Relaxed structures from a DFT study of the aqueous cleavage of the Si-O bond of Si(OSiH3)2Cl-OSiH3 (a cluster model of SiO2) by water (helped by H3PO4); 3 further explicit waters

They can include metastable forms and fragments. Learned potentials proposed many of the starting structures.

The reactants' complex (1 Cl, 20 H, 11 O, 1 P and 4 Si atoms, singlet), relaxed in B3LYP-D4 in a continuum of water:
37
pbc="F F F"
Si 1.702 2.902 -2.736
O 1.442 1.348 -2.232
Si 0.732 -0.087 -2.275
Cl 1.393 -1.106 -3.945
O 1.164 -0.941 -0.956
Si 2.533 -1.183 -0.015
O -0.862 0.017 -2.32
Si -2.397 -0.342 -2.821
O 0.837 2.352 1.083
O -1.074 -1.835 0.423
P -1.458 -0.637 1.393
O -0.234 0.011 1.953
O -2.405 -1.305 2.434
O -2.402 0.335 0.628
O -1.214 -2.829 4.11
O -1.497 2.545 -0.232
O 1.126 -1.489 3.809
H 2.383 2.876 -4.05
H 0.399 3.598 -2.846
H 2.555 3.559 -1.722
H 2.176 -2.21 0.982
H 2.906 0.091 0.634
H 3.625 -1.654 -0.896
H -2.877 -1.547 -2.112
H -3.255 0.822 -2.513
H -2.372 -0.588 -4.281
H 1.667 2.178 0.616
H 0.54 1.472 1.42
H -0.292 -1.637 -0.142
H -2.011 1.223 0.262
H -1.953 -1.955 3.094
H -0.293 -2.455 4.064
H -1.14 -3.745 3.801
H -1.416 2.546 -1.198
H -0.568 2.58 0.122
H 0.731 -0.91 3.113
H 1.81 -1.999 3.349

The products' complex (1 Cl, 20 H, 11 O, 1 P and 4 Si atoms, singlet), relaxed in B3LYP-D4 in a continuum of water:
37
pbc="F F F"
Si -3.417 -0.174 1.558
O -2.53 -0.167 0.169
Si -1.492 0.255 -0.969
Cl -2.581 0.927 -2.605
O -0.604 -0.987 -1.475
Si 0.043 -1.968 -2.637
O 0.282 -1.281 1.541
Si -0.107 -2.861 1.218
O 1.604 1.127 -4.155
O 0.251 2.73 4.325
P 0.305 1.904 3.103
O -0.307 0.474 3.343
O 1.79 1.715 2.608
O -0.51 2.591 1.941
O 2.297 0.13 0.555
O 1.778 1.754 -1.545
O -0.564 1.472 -0.428
H -4.81 -0.53 1.204
H -2.859 -1.185 2.481
H -3.379 1.168 2.178
H -0.491 -3.334 -2.449
H 1.513 -1.966 -2.478
H -0.33 -1.456 -3.976
H 0.814 -3.387 0.182
H 0.039 -3.649 2.466
H -1.506 -2.96 0.751
H 0.688 0.982 -4.441
H 2.078 0.328 -4.432
H 2.215 0.65 -0.284
H -0.117 -0.236 2.647
H 1.969 1.118 1.816
H 3.185 -0.259 0.56
H 1.038 -0.841 1.066
H 1.743 1.509 -2.509
H 2.192 2.629 -1.498
H 0.316 1.655 -0.882
H -0.534 2.124 1.052

An intermediate (1 Cl, 20 H, 11 O, 1 P and 4 Si atoms, singlet), relaxed in B3LYP-D4 in a continuum of water:
37
pbc="F F F"
Si 2.036 2.346 -2.668
O 1.319 1.603 -1.38
Si 0.601 0.245 -0.857
Cl 0.97 -0.749 -3.054
O 1.531 -0.95 -0.211
Si 3.05 -1.561 -0.506
O -0.986 -0.049 -1.002
Si -2.166 -0.713 -1.945
O 0.303 1.032 0.764
O -3.28 0.196 1.917
P -2.262 -0.916 2.322
O -0.866 -0.419 2.504
O -2.391 -2.077 1.295
O -2.874 -1.559 3.636
O -0.189 -3.111 0.531
O -2.3 2.298 0.805
O 2.357 2.252 1.774
H 1.09 2.481 -3.798
H 2.415 3.697 -2.189
H 3.254 1.625 -3.095
H 3.861 -0.571 -1.246
H 2.95 -2.829 -1.259
H 3.659 -1.824 0.819
H -3.445 -0.467 -1.242
H -2.214 -0.053 -3.269
H -1.961 -2.169 -2.105
H -0.136 0.445 1.476
H 1.102 1.505 1.175
H -2.899 1.024 1.445
H -2.951 -0.952 4.392
H -1.507 -2.506 0.986
H 0.409 -2.37 0.299
H -0.315 -3.602 -0.297
H -1.358 2.073 0.673
H -2.655 2.436 -0.087
H 2.89 1.664 2.333
H 2.957 2.529 1.062

An intermediate (1 Cl, 20 H, 11 O, 1 P and 4 Si atoms, singlet), relaxed in B3LYP-D4 in a continuum of water:
37
pbc="F F F"
Si -1.609 3.763 -1.804
O -1.526 2.464 -0.789
Si -0.539 1.351 -0.112
Cl 1.313 2.398 -1.306
O -0.194 -0.03 -0.976
Si -0.927 -0.712 -2.305
O -1.821 0.622 0.813
Si -3.407 1.085 0.94
O -1.117 -1.671 1.792
O 1.38 -1.595 2.292
P 2.417 -1.106 1.338
O 3.765 -1.849 1.526
O 2.022 -1.335 -0.173
O 2.748 0.425 1.511
O 5.753 -1.161 0.062
O -1.38 -3.435 -0.064
O 0.416 1.614 1.233
H -3.041 4.15 -1.828
H -1.186 3.407 -3.176
H -0.814 4.901 -1.292
H -0.992 0.286 -3.398
H -0.095 -1.866 -2.705
H -2.298 -1.15 -1.956
H -4.105 1.002 -0.364
H -4.036 0.131 1.885
H -3.527 2.458 1.483
H -1.246 -2.373 1.059
H -1.409 -0.771 1.415
H -0.111 -1.623 1.997
H 4.548 -1.561 0.928
H 1.207 -0.856 -0.486
H 5.611 -1.407 -0.867
H 5.858 -0.195 0.05
H -1.29 -4.336 0.287
H -2.26 -3.413 -0.474
H 1.937 1.009 1.406
H -0.042 1.38 2.059

An intermediate (1 Cl, 20 H, 11 O, 1 P and 4 Si atoms, singlet), relaxed in B3LYP-D4 in a continuum of water:
37
pbc="F F F"
Si 2.722 -1.978 0.959
O 1.185 -1.465 1.319
Si -0.317 -1.601 0.659
Cl -1.038 -2.923 2.387
O -0.632 -2.756 -0.451
Si -1.184 -4.304 -0.651
O 0.186 -0.513 -0.765
Si -0.039 -0.83 -2.415
O 1.166 0.44 3.442
O 1.222 1.611 -0.034
P 0.395 2.58 0.762
O 0.443 4.047 0.27
O 0.845 2.692 2.25
O -1.132 2.161 0.709
O -2.093 2.404 -2.024
O -0.251 4.39 -2.144
O -1.415 -0.425 1.082
H 3.025 -1.7 -0.464
H 3.64 -1.228 1.841
H 2.829 -3.432 1.217
H -0.321 -5.261 0.075
H -2.586 -4.421 -0.195
H -1.11 -4.569 -2.107
H -1.469 -1.075 -2.681
H 0.798 -1.974 -2.827
H 0.417 0.408 -3.081
H 0.971 1.796 2.737
H 0.416 0.236 4.024
H 0.648 0.399 -0.491
H 0.195 4.203 -0.728
H 1.159 -0.264 2.76
H -1.942 2.26 -1.069
H -3.015 2.694 -2.093
H 0.454 4.151 -2.765
H -0.946 3.687 -2.241
H -1.295 1.178 0.853
H -1.931 -0.615 1.882
